Relaxed structures from a DFT study of these cases:
- a 2-atom Ni cluster on Ag(111)
- a single Ni adatom on Ag(111)
- a 3-atom Ni cluster on Ag(111)
- a 4-atom Ni cluster on Ag(111)
- a 5-atom Ni cluster on Ag(111)
- a 6-atom Ni cluster on Ag(111)

They can include metastable forms and reference structures, such as a clean host or a free molecule. Learned potentials proposed many of the starting structures, and made any amorphous part.

A slab (Ag64Ni4, net moment 3.7 μB), relaxed in r2SCAN+rVV10 with the first 32 atoms held:
68
Lattice="11.5315 0 0 5.7657 9.9866 0 0 0 25.6" pbc="T T F"
Ag 1.441 0.832 2
Ag 4.324 0.832 2
Ag 7.207 0.832 2
Ag 10.09 0.832 2
Ag 2.883 3.329 2
Ag 5.766 3.329 2
Ag 8.649 3.329 2
Ag 11.532 3.329 2
Ag 4.324 5.826 2
Ag 7.207 5.826 2
Ag 10.09 5.826 2
Ag 12.973 5.826 2
Ag 5.766 8.322 2
Ag 8.649 8.322 2
Ag 11.532 8.322 2
Ag 14.414 8.322 2
Ag 2.883 1.664 4.354
Ag 5.766 1.664 4.354
Ag 8.649 1.664 4.354
Ag 11.532 1.664 4.354
Ag 4.324 4.161 4.354
Ag 7.207 4.161 4.354
Ag 10.09 4.161 4.354
Ag 12.973 4.161 4.354
Ag 5.766 6.658 4.354
Ag 8.649 6.658 4.354
Ag 11.532 6.658 4.354
Ag 14.414 6.658 4.354
Ag 7.207 9.154 4.354
Ag 10.09 9.154 4.354
Ag 12.973 9.154 4.354
Ag 15.856 9.154 4.354
Ag 4.328 2.491 6.684
Ag 7.209 2.509 6.664
Ag 10.083 2.509 6.664
Ag 12.964 2.491 6.684
Ag 5.765 4.992 6.679
Ag 8.646 4.987 6.69
Ag 11.527 4.993 6.679
Ag 14.412 4.999 6.684
Ag 4.336 7.485 6.664
Ag 7.2 7.491 6.691
Ag 10.092 7.491 6.691
Ag 12.956 7.485 6.664
Ag 5.773 9.974 6.664
Ag 8.646 9.983 6.679
Ag 11.519 9.974 6.664
Ag 14.412 9.985 6.661
Ag 7.124 0.876 8.935
Ag 10.167 0.876 8.934
Ag 14.411 8.228 8.934
Ag 1.456 0.823 9.028
Ag 4.303 0.823 9.027
Ag 2.88 3.327 9.012
Ag 5.76 3.345 9.028
Ag 11.531 3.345 9.028
Ag 4.336 5.812 9.028
Ag 7.209 5.826 9.02
Ag 10.082 5.826 9.02
Ag 12.955 5.812 9.028
Ag 8.646 8.314 9.02
Ag 8.645 3.318 9.094
Ag 5.756 8.324 9.094
Ag 11.536 8.324 9.094
Ni 8.646 1.352 10.964
Ni 13.239 9.307 10.964
Ni 15.585 9.308 10.964
Ni 14.411 9.984 12.772

A slab (Ag64Ni4, net moment 2.8 μB), relaxed in RPBE with the first 32 atoms held:
68
Lattice="11.9102 0 0 5.9551 10.3145 0 0 0 26.4407" pbc="T T F"
Ag 1.488 0.859 2.066
Ag 4.466 0.859 2.066
Ag 7.444 0.859 2.066
Ag 10.421 0.859 2.066
Ag 2.978 3.438 2.066
Ag 5.955 3.438 2.066
Ag 8.933 3.438 2.066
Ag 11.911 3.438 2.066
Ag 4.466 6.017 2.066
Ag 7.444 6.017 2.066
Ag 10.421 6.017 2.066
Ag 13.399 6.017 2.066
Ag 5.955 8.595 2.066
Ag 8.933 8.595 2.066
Ag 11.911 8.595 2.066
Ag 14.887 8.595 2.066
Ag 2.978 1.719 4.497
Ag 5.955 1.719 4.497
Ag 8.933 1.719 4.497
Ag 11.911 1.719 4.497
Ag 4.466 4.298 4.497
Ag 7.444 4.298 4.497
Ag 10.421 4.298 4.497
Ag 13.399 4.298 4.497
Ag 5.955 6.877 4.497
Ag 8.933 6.877 4.497
Ag 11.911 6.877 4.497
Ag 14.887 6.877 4.497
Ag 7.444 9.455 4.497
Ag 10.421 9.455 4.497
Ag 13.399 9.455 4.497
Ag 16.377 9.455 4.497
Ag 13.402 2.612 6.843
Ag 8.962 10.297 6.844
Ag 17.838 10.295 6.843
Ag 8.946 0.011 6.91
Ag 4.457 2.579 6.898
Ag 7.441 2.579 6.898
Ag 10.435 2.571 6.914
Ag 11.908 5.14 6.91
Ag 5.947 5.162 6.883
Ag 8.931 5.159 6.898
Ag 14.881 5.158 6.903
Ag 7.439 7.744 6.898
Ag 10.428 7.733 6.898
Ag 16.373 7.741 6.903
Ag 13.374 7.75 6.909
Ag 11.916 10.31 6.898
Ag 1.472 0.87 9.042
Ag 4.549 0.926 9.295
Ag 7.471 0.861 9.308
Ag 8.944 3.432 9.311
Ag 5.96 3.466 9.301
Ag 4.448 6.027 9.298
Ag 7.422 5.998 9.301
Ag 10.434 5.993 9.308
Ag 13.384 6.035 9.302
Ag 8.916 8.491 9.295
Ag 14.864 8.599 9.302
Ag 10.432 0.862 9.412
Ag 11.914 3.428 9.411
Ag 2.968 3.451 9.383
Ag 5.939 8.597 9.383
Ag 11.848 8.631 9.444
Ni 2.796 1.442 11.254
Ni 12.313 1.487 11.33
Ni 7.593 9.751 11.253
Ni 9.963 9.719 11.363

A slab (Ag64Ni4, net moment 3.6 μB), relaxed in RPBE with the first 32 atoms held:
68
Lattice="11.9102 0 0 5.9551 10.3145 0 0 0 26.4407" pbc="T T F"
Ag 1.488 0.859 2.066
Ag 4.466 0.859 2.066
Ag 7.444 0.859 2.066
Ag 10.421 0.859 2.066
Ag 2.978 3.438 2.066
Ag 5.955 3.438 2.066
Ag 8.933 3.438 2.066
Ag 11.911 3.438 2.066
Ag 4.466 6.017 2.066
Ag 7.444 6.017 2.066
Ag 10.421 6.017 2.066
Ag 13.399 6.017 2.066
Ag 5.955 8.595 2.066
Ag 8.933 8.595 2.066
Ag 11.911 8.595 2.066
Ag 14.887 8.595 2.066
Ag 2.978 1.719 4.497
Ag 5.955 1.719 4.497
Ag 8.933 1.719 4.497
Ag 11.911 1.719 4.497
Ag 4.466 4.298 4.497
Ag 7.444 4.298 4.497
Ag 10.421 4.298 4.497
Ag 13.399 4.298 4.497
Ag 5.955 6.877 4.497
Ag 8.933 6.877 4.497
Ag 11.911 6.877 4.497
Ag 14.887 6.877 4.497
Ag 7.444 9.455 4.497
Ag 10.421 9.455 4.497
Ag 13.399 9.455 4.497
Ag 16.377 9.455 4.497
Ag 8.932 -0.001 6.874
Ag 4.473 2.574 6.896
Ag 7.449 2.588 6.882
Ag 10.415 2.588 6.882
Ag 13.391 2.574 6.896
Ag 8.932 5.146 6.909
Ag 5.957 5.158 6.891
Ag 11.907 5.158 6.891
Ag 14.887 5.165 6.896
Ag 4.477 7.735 6.883
Ag 7.434 7.74 6.909
Ag 10.43 7.741 6.909
Ag 13.387 7.736 6.883
Ag 5.96 10.304 6.883
Ag 8.932 10.311 6.891
Ag 11.904 10.304 6.882
Ag 7.362 0.905 9.24
Ag 10.501 0.905 9.239
Ag 14.887 8.501 9.24
Ag 1.507 0.851 9.312
Ag 4.447 0.851 9.312
Ag 2.977 3.438 9.298
Ag 5.951 3.457 9.312
Ag 11.912 3.457 9.312
Ag 4.481 6.004 9.312
Ag 7.449 6.019 9.308
Ag 10.415 6.019 9.308
Ag 13.382 6.004 9.312
Ag 8.932 8.588 9.308
Ag 8.932 3.413 9.409
Ag 5.933 8.607 9.41
Ag 11.931 8.607 9.41
Ni 8.932 1.371 11.329
Ni 13.699 9.628 11.33
Ni 16.075 9.628 11.33
Ni 8.932 0 13.184

A slab (Ag64Ni5, net moment 4.5 μB), relaxed in r2SCAN+rVV10 with the first 32 atoms held:
69
Lattice="11.5315 0 0 5.7657 9.9866 0 0 0 25.6" pbc="T T F"
Ag 1.441 0.832 2
Ag 4.324 0.832 2
Ag 7.207 0.832 2
Ag 10.09 0.832 2
Ag 2.883 3.329 2
Ag 5.766 3.329 2
Ag 8.649 3.329 2
Ag 11.532 3.329 2
Ag 4.324 5.826 2
Ag 7.207 5.826 2
Ag 10.09 5.826 2
Ag 12.973 5.826 2
Ag 5.766 8.322 2
Ag 8.649 8.322 2
Ag 11.532 8.322 2
Ag 14.414 8.322 2
Ag 2.883 1.664 4.354
Ag 5.766 1.664 4.354
Ag 8.649 1.664 4.354
Ag 11.532 1.664 4.354
Ag 4.324 4.161 4.354
Ag 7.207 4.161 4.354
Ag 10.09 4.161 4.354
Ag 12.973 4.161 4.354
Ag 5.766 6.658 4.354
Ag 8.649 6.658 4.354
Ag 11.532 6.658 4.354
Ag 14.414 6.658 4.354
Ag 7.207 9.154 4.354
Ag 10.09 9.154 4.354
Ag 12.973 9.154 4.354
Ag 15.856 9.154 4.354
Ag 8.622 4.978 6.641
Ag 11.567 4.98 6.635
Ag 10.096 7.527 6.635
Ag 0.004 0.002 6.694
Ag 2.886 0.004 6.695
Ag 5.761 0.023 6.685
Ag 8.646 0.006 6.683
Ag 1.447 2.497 6.695
Ag 4.305 2.485 6.732
Ag 7.209 2.506 6.698
Ag 10.085 2.507 6.691
Ag 2.9 4.977 6.685
Ag 5.775 4.99 6.698
Ag 4.328 7.484 6.683
Ag 7.214 7.48 6.691
Ag 12.98 7.494 6.665
Ag 10.089 5.825 8.774
Ag 1.448 0.836 9.042
Ag 10.085 0.832 9.027
Ag 7.213 0.859 9.029
Ag 5.744 3.316 9.034
Ag 11.516 3.267 9.021
Ag 4.351 5.817 9.029
Ag 13.051 5.884 8.991
Ag 5.763 8.317 9.027
Ag 8.587 8.34 9.021
Ag 14.456 8.346 9.019
Ag 11.621 8.36 8.991
Ag 4.323 0.787 9.141
Ag 8.637 3.338 9.109
Ag 2.844 3.35 9.141
Ag 7.21 5.81 9.109
Ni 11.369 6.564 10.942
Ni 10.197 4.495 10.972
Ni 8.992 6.583 10.972
Ni 12.498 4.496 11.055
Ni 10.143 8.576 11.054

A slab (Ag64Ni5, net moment 4.8 μB), relaxed in r2SCAN+rVV10 with the first 32 atoms held:
69
Lattice="11.5315 0 0 5.7657 9.9866 0 0 0 25.6" pbc="T T F"
Ag 1.441 0.832 2
Ag 4.324 0.832 2
Ag 7.207 0.832 2
Ag 10.09 0.832 2
Ag 2.883 3.329 2
Ag 5.766 3.329 2
Ag 8.649 3.329 2
Ag 11.532 3.329 2
Ag 4.324 5.826 2
Ag 7.207 5.826 2
Ag 10.09 5.826 2
Ag 12.973 5.826 2
Ag 5.766 8.322 2
Ag 8.649 8.322 2
Ag 11.532 8.322 2
Ag 14.414 8.322 2
Ag 2.883 1.664 4.354
Ag 5.766 1.664 4.354
Ag 8.649 1.664 4.354
Ag 11.532 1.664 4.354
Ag 4.324 4.161 4.354
Ag 7.207 4.161 4.354
Ag 10.09 4.161 4.354
Ag 12.973 4.161 4.354
Ag 5.766 6.658 4.354
Ag 8.649 6.658 4.354
Ag 11.532 6.658 4.354
Ag 14.414 6.658 4.354
Ag 7.207 9.154 4.354
Ag 10.09 9.154 4.354
Ag 12.973 9.154 4.354
Ag 15.856 9.154 4.354
Ag 8.666 0.01 6.619
Ag 7.211 2.541 6.623
Ag 4.365 7.47 6.624
Ag 12.937 7.476 6.641
Ag 11.502 9.962 6.641
Ag 2.888 0.005 6.7
Ag 4.329 2.478 6.705
Ag 10.086 2.498 6.698
Ag 12.969 2.494 6.686
Ag 5.754 4.986 6.693
Ag 8.651 4.982 6.701
Ag 11.539 4.995 6.7
Ag 14.401 5.006 6.705
Ag 7.199 7.497 6.701
Ag 10.073 7.48 6.684
Ag 5.765 9.982 6.698
Ag 7.165 0.892 8.784
Ag 14.446 8.255 8.785
Ag 1.458 0.835 9.027
Ag 10.127 0.853 9.048
Ag 2.883 3.329 9.016
Ag 11.542 3.342 9.027
Ag 7.201 5.822 9.02
Ag 10.074 5.806 9.032
Ag 8.624 8.318 9.032
Ag 11.482 8.293 9.043
Ag 4.348 0.807 9.137
Ag 5.763 3.334 9.053
Ag 8.648 3.295 9.134
Ag 4.327 5.82 9.053
Ag 12.963 5.859 9.137
Ag 5.736 8.338 9.134
Ni 8.365 1.169 11.002
Ni 13.251 7.988 11.006
Ni 15.284 9.158 11.002
Ni 12.102 9.98 11.005
Ni 13.697 9.573 12.608

A slab (Ag64Ni5, net moment 4.7 μB), relaxed in r2SCAN+rVV10 with the first 32 atoms held:
69
Lattice="11.5315 0 0 5.7657 9.9866 0 0 0 25.6" pbc="T T F"
Ag 1.441 0.832 2
Ag 4.324 0.832 2
Ag 7.207 0.832 2
Ag 10.09 0.832 2
Ag 2.883 3.329 2
Ag 5.766 3.329 2
Ag 8.649 3.329 2
Ag 11.532 3.329 2
Ag 4.324 5.826 2
Ag 7.207 5.826 2
Ag 10.09 5.826 2
Ag 12.973 5.826 2
Ag 5.766 8.322 2
Ag 8.649 8.322 2
Ag 11.532 8.322 2
Ag 14.414 8.322 2
Ag 2.883 1.664 4.354
Ag 5.766 1.664 4.354
Ag 8.649 1.664 4.354
Ag 11.532 1.664 4.354
Ag 4.324 4.161 4.354
Ag 7.207 4.161 4.354
Ag 10.09 4.161 4.354
Ag 12.973 4.161 4.354
Ag 5.766 6.658 4.354
Ag 8.649 6.658 4.354
Ag 11.532 6.658 4.354
Ag 14.414 6.658 4.354
Ag 7.207 9.154 4.354
Ag 10.09 9.154 4.354
Ag 12.973 9.154 4.354
Ag 15.856 9.154 4.354
Ag 1.478 2.477 6.644
Ag 10.074 2.488 6.643
Ag 5.733 0.016 6.695
Ag 8.623 0.004 6.657
Ag 4.332 2.499 6.695
Ag 7.224 2.512 6.703
Ag 2.891 4.998 6.665
Ag 5.772 4.998 6.691
Ag 8.67 4.984 6.719
Ag 11.536 5.006 6.652
Ag 7.206 7.487 6.694
Ag 10.089 7.46 6.708
Ag 12.96 7.51 6.656
Ag 15.851 7.498 6.683
Ag 5.767 9.985 6.67
Ag 8.653 9.977 6.694
Ag 11.565 3.286 8.829
Ag 1.417 0.748 9.029
Ag 7.157 0.841 9.019
Ag 10.012 0.78 8.967
Ag 5.783 3.34 9.031
Ag 2.929 3.412 9.027
Ag 7.243 5.811 9.04
Ag 4.344 5.853 9.029
Ag 12.996 5.92 8.966
Ag 5.757 8.311 9.038
Ag 8.662 8.292 9.031
Ag 14.393 8.341 9.01
Ag 11.502 8.352 9.021
Ag 4.248 0.881 9.119
Ag 8.674 3.31 9.138
Ag 10.142 5.781 9.167
Ni 12.733 4.346 10.941
Ni 11.304 1.679 10.957
Ni 1.986 2.204 11.101
Ni 10.491 3.833 11.083
Ni 11.999 3.033 12.658

A slab (Ag64Ni5, net moment 3.3 μB), relaxed in RPBE with the first 32 atoms held:
69
Lattice="11.9102 0 0 5.9551 10.3145 0 0 0 26.4407" pbc="T T F"
Ag 1.488 0.859 2.066
Ag 4.466 0.859 2.066
Ag 7.444 0.859 2.066
Ag 10.421 0.859 2.066
Ag 2.978 3.438 2.066
Ag 5.955 3.438 2.066
Ag 8.933 3.438 2.066
Ag 11.911 3.438 2.066
Ag 4.466 6.017 2.066
Ag 7.444 6.017 2.066
Ag 10.421 6.017 2.066
Ag 13.399 6.017 2.066
Ag 5.955 8.595 2.066
Ag 8.933 8.595 2.066
Ag 11.911 8.595 2.066
Ag 14.887 8.595 2.066
Ag 2.978 1.719 4.497
Ag 5.955 1.719 4.497
Ag 8.933 1.719 4.497
Ag 11.911 1.719 4.497
Ag 4.466 4.298 4.497
Ag 7.444 4.298 4.497
Ag 10.421 4.298 4.497
Ag 13.399 4.298 4.497
Ag 5.955 6.877 4.497
Ag 8.933 6.877 4.497
Ag 11.911 6.877 4.497
Ag 14.887 6.877 4.497
Ag 7.444 9.455 4.497
Ag 10.421 9.455 4.497
Ag 13.399 9.455 4.497
Ag 16.377 9.455 4.497
Ag 8.905 5.141 6.848
Ag 11.942 5.144 6.841
Ag 10.426 7.771 6.841
Ag 0.002 0.001 6.9
Ag 5.946 0.019 6.896
Ag 8.927 0.006 6.888
Ag 7.446 2.589 6.91
Ag 10.418 2.592 6.906
Ag 13.398 2.582 6.909
Ag 2.99 5.14 6.896
Ag 5.965 5.153 6.91
Ag 4.469 7.728 6.888
Ag 7.454 7.726 6.906
Ag 13.402 7.737 6.878
Ag 8.935 10.312 6.909
Ag 4.438 2.562 6.952
Ag 10.414 6.012 9.045
Ag 1.492 0.861 9.317
Ag 7.448 0.887 9.306
Ag 10.412 0.858 9.304
Ag 5.924 3.42 9.318
Ag 11.89 3.373 9.326
Ag 4.492 6.006 9.306
Ag 13.48 6.079 9.281
Ag 5.949 8.587 9.304
Ag 8.866 8.61 9.326
Ag 12.005 8.634 9.281
Ag 14.93 8.619 9.293
Ag 4.461 0.795 9.45
Ag 8.919 3.45 9.409
Ag 2.919 3.466 9.449
Ag 7.447 5.999 9.409
Ni 11.716 6.764 11.242
Ni 10.531 4.666 11.293
Ni 9.307 6.787 11.293
Ni 12.856 4.688 11.387
Ni 10.488 8.79 11.387

A slab (Ag64Ni5, net moment 4.3 μB), relaxed in RPBE with the first 32 atoms held:
69
Lattice="11.9102 0 0 5.9551 10.3145 0 0 0 26.4407" pbc="T T F"
Ag 1.488 0.859 2.066
Ag 4.466 0.859 2.066
Ag 7.444 0.859 2.066
Ag 10.421 0.859 2.066
Ag 2.978 3.438 2.066
Ag 5.955 3.438 2.066
Ag 8.933 3.438 2.066
Ag 11.911 3.438 2.066
Ag 4.466 6.017 2.066
Ag 7.444 6.017 2.066
Ag 10.421 6.017 2.066
Ag 13.399 6.017 2.066
Ag 5.955 8.595 2.066
Ag 8.933 8.595 2.066
Ag 11.911 8.595 2.066
Ag 14.887 8.595 2.066
Ag 2.978 1.719 4.497
Ag 5.955 1.719 4.497
Ag 8.933 1.719 4.497
Ag 11.911 1.719 4.497
Ag 4.466 4.298 4.497
Ag 7.444 4.298 4.497
Ag 10.421 4.298 4.497
Ag 13.399 4.298 4.497
Ag 5.955 6.877 4.497
Ag 8.933 6.877 4.497
Ag 11.911 6.877 4.497
Ag 14.887 6.877 4.497
Ag 7.444 9.455 4.497
Ag 10.421 9.455 4.497
Ag 13.399 9.455 4.497
Ag 16.377 9.455 4.497
Ag 8.95 0.01 6.836
Ag 7.451 2.62 6.839
Ag 4.505 7.721 6.839
Ag 2.989 0.007 6.917
Ag 4.475 2.557 6.922
Ag 10.419 2.576 6.919
Ag 13.396 2.576 6.899
Ag 8.937 5.141 6.92
Ag 5.943 5.15 6.907
Ag 11.922 5.164 6.917
Ag 14.873 5.176 6.922
Ag 7.432 7.748 6.92
Ag 10.411 7.729 6.904
Ag 13.366 7.727 6.86
Ag 11.886 10.29 6.859
Ag 17.862 10.313 6.919
Ag 7.403 0.927 9.079
Ag 14.926 8.526 9.079
Ag 1.513 0.865 9.313
Ag 2.982 3.441 9.302
Ag 5.956 3.445 9.341
Ag 11.927 3.457 9.313
Ag 4.473 6.014 9.341
Ag 7.44 6.014 9.307
Ag 10.404 5.996 9.319
Ag 8.906 8.591 9.319
Ag 10.463 0.884 9.368
Ag 11.861 8.567 9.365
Ag 4.51 0.825 9.452
Ag 8.935 3.387 9.452
Ag 13.391 6.072 9.453
Ag 5.912 8.623 9.453
Ni 8.633 1.177 11.36
Ni 13.701 8.284 11.364
Ni 15.756 9.468 11.361
Ni 12.535 10.303 11.364
Ni 14.148 9.889 13.025

A slab (Ag64Ni6, net moment 5.5 μB), relaxed in r2SCAN+rVV10 with the first 32 atoms held:
70
Lattice="11.5315 0 0 5.7657 9.9866 0 0 0 25.6" pbc="T T F"
Ag 1.441 0.832 2
Ag 4.324 0.832 2
Ag 7.207 0.832 2
Ag 10.09 0.832 2
Ag 2.883 3.329 2
Ag 5.766 3.329 2
Ag 8.649 3.329 2
Ag 11.532 3.329 2
Ag 4.324 5.826 2
Ag 7.207 5.826 2
Ag 10.09 5.826 2
Ag 12.973 5.826 2
Ag 5.766 8.322 2
Ag 8.649 8.322 2
Ag 11.532 8.322 2
Ag 14.414 8.322 2
Ag 2.883 1.664 4.354
Ag 5.766 1.664 4.354
Ag 8.649 1.664 4.354
Ag 11.532 1.664 4.354
Ag 4.324 4.161 4.354
Ag 7.207 4.161 4.354
Ag 10.09 4.161 4.354
Ag 12.973 4.161 4.354
Ag 5.766 6.658 4.354
Ag 8.649 6.658 4.354
Ag 11.532 6.658 4.354
Ag 14.414 6.658 4.354
Ag 7.207 9.154 4.354
Ag 10.09 9.154 4.354
Ag 12.973 9.154 4.354
Ag 15.856 9.154 4.354
Ag 4.296 2.48 6.634
Ag 7.233 2.48 6.634
Ag 5.764 5.023 6.634
Ag 2.865 0.001 6.691
Ag 8.663 0.001 6.691
Ag 1.434 2.481 6.691
Ag 10.095 2.481 6.691
Ag 2.881 4.992 6.667
Ag 8.647 4.992 6.667
Ag 11.53 4.984 6.681
Ag 4.333 7.501 6.692
Ag 7.196 7.502 6.692
Ag 10.082 7.493 6.681
Ag 12.978 7.493 6.682
Ag 11.53 9.985 6.667
Ag 5.764 9.985 6.757
Ag 5.764 3.327 8.793
Ag 4.34 0.763 9.009
Ag 7.185 0.762 9.009
Ag 11.529 3.315 9.04
Ag 2.831 3.377 9.009
Ag 8.696 3.378 9.009
Ag 4.253 5.841 9.01
Ag 7.274 5.841 9.009
Ag 10.11 5.836 9.017
Ag 12.948 5.836 9.018
Ag 8.636 8.326 9.04
Ag 11.528 8.295 9.018
Ag 14.421 8.326 9.041
Ag 1.465 0.845 9.144
Ag 10.061 0.846 9.146
Ag 5.763 8.29 9.146
Ni 3.431 1.98 11.046
Ni 5.763 1.955 11.039
Ni 8.096 1.98 11.044
Ni 4.575 4.012 11.039
Ni 6.947 4.01 11.04
Ni 5.764 6.02 11.045

A slab (Ag64Ni6, net moment 5.5 μB), relaxed in r2SCAN+rVV10 with the first 32 atoms held:
70
Lattice="11.5315 0 0 5.7657 9.9866 0 0 0 25.6" pbc="T T F"
Ag 1.441 0.832 2
Ag 4.324 0.832 2
Ag 7.207 0.832 2
Ag 10.09 0.832 2
Ag 2.883 3.329 2
Ag 5.766 3.329 2
Ag 8.649 3.329 2
Ag 11.532 3.329 2
Ag 4.324 5.826 2
Ag 7.207 5.826 2
Ag 10.09 5.826 2
Ag 12.973 5.826 2
Ag 5.766 8.322 2
Ag 8.649 8.322 2
Ag 11.532 8.322 2
Ag 14.414 8.322 2
Ag 2.883 1.664 4.354
Ag 5.766 1.664 4.354
Ag 8.649 1.664 4.354
Ag 11.532 1.664 4.354
Ag 4.324 4.161 4.354
Ag 7.207 4.161 4.354
Ag 10.09 4.161 4.354
Ag 12.973 4.161 4.354
Ag 5.766 6.658 4.354
Ag 8.649 6.658 4.354
Ag 11.532 6.658 4.354
Ag 14.414 6.658 4.354
Ag 7.207 9.154 4.354
Ag 10.09 9.154 4.354
Ag 12.973 9.154 4.354
Ag 15.856 9.154 4.354
Ag 4.347 2.482 6.632
Ag 12.948 2.482 6.631
Ag 14.413 5.02 6.632
Ag 7.213 2.501 6.674
Ag 10.081 2.501 6.674
Ag 5.77 4.995 6.691
Ag 8.647 5.008 6.729
Ag 11.524 4.995 6.691
Ag 4.332 7.492 6.674
Ag 7.22 7.481 6.729
Ag 10.074 7.48 6.729
Ag 12.963 7.492 6.675
Ag 5.765 9.976 6.674
Ag 8.647 9.979 6.691
Ag 11.529 9.976 6.674
Ag 14.413 9.985 6.66
Ag 2.88 3.327 8.797
Ag 1.365 0.813 9.012
Ag 4.395 0.813 9.012
Ag 7.23 0.816 9.013
Ag 10.062 0.816 9.012
Ag 5.815 3.272 9.012
Ag 8.646 3.334 9.046
Ag 11.476 3.272 9.012
Ag 4.3 5.896 9.013
Ag 12.992 5.896 9.013
Ag 5.769 8.317 9.046
Ag 11.524 8.318 9.047
Ag 14.412 8.35 9.013
Ag 7.179 5.809 9.14
Ag 10.114 5.809 9.142
Ag 8.646 8.351 9.142
Ni 2.88 0.636 11.045
Ni 1.696 2.643 11.048
Ni 4.067 2.641 11.048
Ni 2.88 4.697 11.049
Ni 5.21 4.671 11.045
Ni 12.082 4.671 11.045

A slab (Ag64Ni6, net moment 5.2 μB), relaxed in r2SCAN+rVV10 with the first 32 atoms held:
70
Lattice="11.5315 0 0 5.7657 9.9866 0 0 0 25.6" pbc="T T F"
Ag 1.441 0.832 2
Ag 4.324 0.832 2
Ag 7.207 0.832 2
Ag 10.09 0.832 2
Ag 2.883 3.329 2
Ag 5.766 3.329 2
Ag 8.649 3.329 2
Ag 11.532 3.329 2
Ag 4.324 5.826 2
Ag 7.207 5.826 2
Ag 10.09 5.826 2
Ag 12.973 5.826 2
Ag 5.766 8.322 2
Ag 8.649 8.322 2
Ag 11.532 8.322 2
Ag 14.414 8.322 2
Ag 2.883 1.664 4.354
Ag 5.766 1.664 4.354
Ag 8.649 1.664 4.354
Ag 11.532 1.664 4.354
Ag 4.324 4.161 4.354
Ag 7.207 4.161 4.354
Ag 10.09 4.161 4.354
Ag 12.973 4.161 4.354
Ag 5.766 6.658 4.354
Ag 8.649 6.658 4.354
Ag 11.532 6.658 4.354
Ag 14.414 6.658 4.354
Ag 7.207 9.154 4.354
Ag 10.09 9.154 4.354
Ag 12.973 9.154 4.354
Ag 15.856 9.154 4.354
Ag 5.759 0.016 6.643
Ag 7.197 2.55 6.629
Ag 4.359 7.462 6.649
Ag 14.436 9.984 6.626
Ag 1.438 2.487 6.697
Ag 4.32 2.498 6.696
Ag 10.081 2.48 6.712
Ag 5.747 4.982 6.715
Ag 8.659 5.005 6.684
Ag 11.533 4.99 6.69
Ag 14.395 5 6.708
Ag 7.227 7.487 6.689
Ag 10.103 7.493 6.68
Ag 12.985 7.48 6.663
Ag 8.645 9.978 6.689
Ag 17.286 9.985 6.711
Ag 7.282 0.944 8.825
Ag 14.54 8.315 8.902
Ag 11.63 8.405 8.932
Ag 1.432 0.81 9.048
Ag 4.261 0.85 9.033
Ag 2.86 3.333 9.038
Ag 11.519 3.309 9.034
Ag 8.649 3.352 9.043
Ag 7.176 5.798 9.025
Ag 10.059 5.802 9.042
Ag 5.803 8.3 9.04
Ag 5.742 3.285 9.126
Ag 4.287 5.81 9.08
Ag 12.918 5.803 9.105
Ag 8.652 8.279 9.071
Ag 10.08 0.814 9.156
Ni 13.828 9.744 10.946
Ni 5.976 0.769 10.994
Ni 11.184 6.99 11.026
Ni 13.418 7.475 11.037
Ni 10.173 9.075 11.022
Ni 12.082 8.837 12.299

A slab (Ag64Ni6, net moment 5.4 μB), relaxed in r2SCAN+rVV10 with the first 32 atoms held:
70
Lattice="11.5315 0 0 5.7657 9.9866 0 0 0 25.6" pbc="T T F"
Ag 1.441 0.832 2
Ag 4.324 0.832 2
Ag 7.207 0.832 2
Ag 10.09 0.832 2
Ag 2.883 3.329 2
Ag 5.766 3.329 2
Ag 8.649 3.329 2
Ag 11.532 3.329 2
Ag 4.324 5.826 2
Ag 7.207 5.826 2
Ag 10.09 5.826 2
Ag 12.973 5.826 2
Ag 5.766 8.322 2
Ag 8.649 8.322 2
Ag 11.532 8.322 2
Ag 14.414 8.322 2
Ag 2.883 1.664 4.354
Ag 5.766 1.664 4.354
Ag 8.649 1.664 4.354
Ag 11.532 1.664 4.354
Ag 4.324 4.161 4.354
Ag 7.207 4.161 4.354
Ag 10.09 4.161 4.354
Ag 12.973 4.161 4.354
Ag 5.766 6.658 4.354
Ag 8.649 6.658 4.354
Ag 11.532 6.658 4.354
Ag 14.414 6.658 4.354
Ag 7.207 9.154 4.354
Ag 10.09 9.154 4.354
Ag 12.973 9.154 4.354
Ag 15.856 9.154 4.354
Ag 1.47 2.519 6.603
Ag 11.53 5.035 6.632
Ag 8.699 9.98 6.622
Ag 17.267 9.965 6.629
Ag 5.776 0.016 6.702
Ag 4.341 2.501 6.694
Ag 7.235 2.508 6.718
Ag 10.063 2.471 6.66
Ag 5.76 4.996 6.692
Ag 8.649 4.971 6.698
Ag 14.397 5 6.725
Ag 4.334 7.487 6.701
Ag 7.208 7.503 6.71
Ag 10.08 7.51 6.67
Ag 12.969 7.468 6.718
Ag 14.404 9.967 6.684
Ag 1.461 0.8 8.755
Ag 11.539 3.343 8.787
Ag 7.223 0.843 9.037
Ag 10.062 0.764 9.043
Ag 5.82 3.333 9.034
Ag 4.321 5.823 9.036
Ag 7.207 5.832 9.025
Ag 10.046 5.929 8.965
Ag 11.534 8.339 9.029
Ag 14.394 8.279 9.036
Ag 4.332 0.848 9.119
Ag 2.959 3.323 9.057
Ag 5.756 8.329 9.122
Ag 8.631 8.374 9.078
Ag 8.742 3.341 9.242
Ag 12.929 5.765 9.247
Ni 0.388 0.321 10.988
Ni 2.416 1.507 10.982
Ni 10.717 2.312 11.037
Ni 12.818 3.546 11.046
Ni 10.786 4.599 10.966
Ni 12.344 1.937 12.585
